Relaxed structures: PbHfO3/Sr0.5Ca0.5Zr0.25Ti0.75O3 on KTaO3(001)

Each layer is strained to the substrate's lattice, and an alloy is one ordered cell. In a superlattice, the layers' middles were held while the interfaces relaxed.

A superlattice of the two layers (Ca6Hf11O72Pb11Sr7Ti10Zr3), relaxed in r2SCAN:
120
Lattice="5.643 0 0 0 5.643 0 -0.004 -0.0787 48.4546" pbc="T T T"
Hf 5.616 0.012 0.058
O 1.597 4.35 0.065
O 4.335 4.001 0.224
O 0.164 0.145 2.128
Pb 2.775 0.064 2.07
O 2.628 2.605 2.069
Pb 0.075 2.802 2.095
O 3.921 4.529 4.059
O 4.578 1.731 4.172
Hf 2.826 2.793 4.177
O 1.093 3.891 4.216
Hf 0.002 5.632 4.231
O 1.748 1.058 4.361
Pb 5.583 2.816 6.322
O 2.997 2.86 6.322
O 5.482 5.543 6.336
Pb 2.87 5.567 6.34
O 1.092 1.681 8.365
O 1.73 4.502 8.365
O 3.913 1.044 8.548
Hf 2.821 2.773 8.456
O 4.551 3.866 8.548
Hf 0 5.595 8.456
Pb 0.055 2.761 10.57
O 2.646 2.761 10.57
O 0.176 5.583 10.57
Pb 2.766 5.583 10.57
O 4.551 1.657 12.593
O 3.913 4.478 12.593
Hf 2.822 2.749 12.684
Hf 0 5.571 12.684
O 1.73 1.02 12.776
O 1.092 3.842 12.776
O 2.997 2.737 14.798
Pb 5.588 2.737 14.798
Pb 2.877 5.559 14.798
O 5.467 5.559 14.798
O 1.086 1.636 16.772
Hf 2.819 2.723 16.91
O 1.718 4.446 16.855
Hf 5.641 5.548 16.894
O 3.901 0.987 16.964
O 4.537 3.827 17.018
O 0.162 0.028 18.996
O 2.649 2.582 19.018
Pb 0.057 2.666 19.019
Pb 2.778 5.586 18.998
O 3.9 4.445 20.966
O 4.548 1.609 21.109
Hf 2.822 2.712 21.144
O 1.088 3.791 21.132
Hf -0.001 5.517 21.086
O 1.718 0.984 21.325
Pb 5.572 2.705 23.191
O 3.041 2.866 23.231
O 5.479 5.34 23.157
Sr 2.839 5.503 23.244
O 1.352 1.462 24.979
O 4.036 1.118 25.203
Ti 2.824 2.651 25.25
O 1.705 4.248 25.244
Zr 0.02 5.471 25.215
O 4.441 3.842 25.576
O 0.223 0.234 27.235
O 2.611 2.459 27.18
Ca 0.036 2.589 27.24
Sr 2.84 5.492 27.177
O 4.419 3.995 28.75
O 1.573 4.225 28.982
Ti 2.662 2.708 29.116
Ti 5.508 5.458 29.067
O 4.16 1.156 29.195
O 1.3 1.497 29.428
O 5.592 5.112 30.942
Ca 5.428 2.692 30.959
O 3.068 3.007 31.006
Sr 2.685 5.552 30.974
O 1.223 1.572 32.598
O 3.971 1.132 32.785
Ti 2.82 2.71 32.947
Zr -0.002 5.531 32.947
O 1.669 4.288 33.109
O 4.417 3.848 33.296
O 2.617 2.412 34.904
Sr 2.91 5.517 34.936
O 0.078 0.31 34.961
Ca 0.162 2.719 34.972
O 4.346 4.012 36.507
O 1.496 4.21 36.657
Ti 2.819 2.718 36.824
Ti -0.002 5.54 36.824
O 4.143 1.226 36.991
O 1.293 1.424 37.141
Ca 5.477 2.717 38.676
O 3.022 3.024 38.744
O 5.561 5.126 38.687
Sr 2.729 5.562 38.712
O 1.2 1.589 40.359
O 3.95 1.138 40.543
Ti 2.844 2.728 40.707
Zr 0.016 5.561 40.71
O 1.657 4.301 40.878
O 4.404 3.85 41.056
O 0.016 0.309 42.733
O 2.578 2.423 42.67
Ca 0.222 2.745 42.725
Sr 2.967 5.512 42.701
O 4.339 3.916 44.282
O 1.484 4.294 44.472
Ti 0.129 -0.036 44.625
Ti 2.969 2.706 44.565
O 4.034 1.185 44.722
O 1.189 1.452 44.928
Sr 2.781 -0.07 46.535
Ca 5.574 2.817 46.513
O 2.991 2.96 46.525
O 5.463 5.203 46.484
O 1.22 1.539 48.165
O 3.981 1.184 48.427
Ti 2.813 2.772 48.444
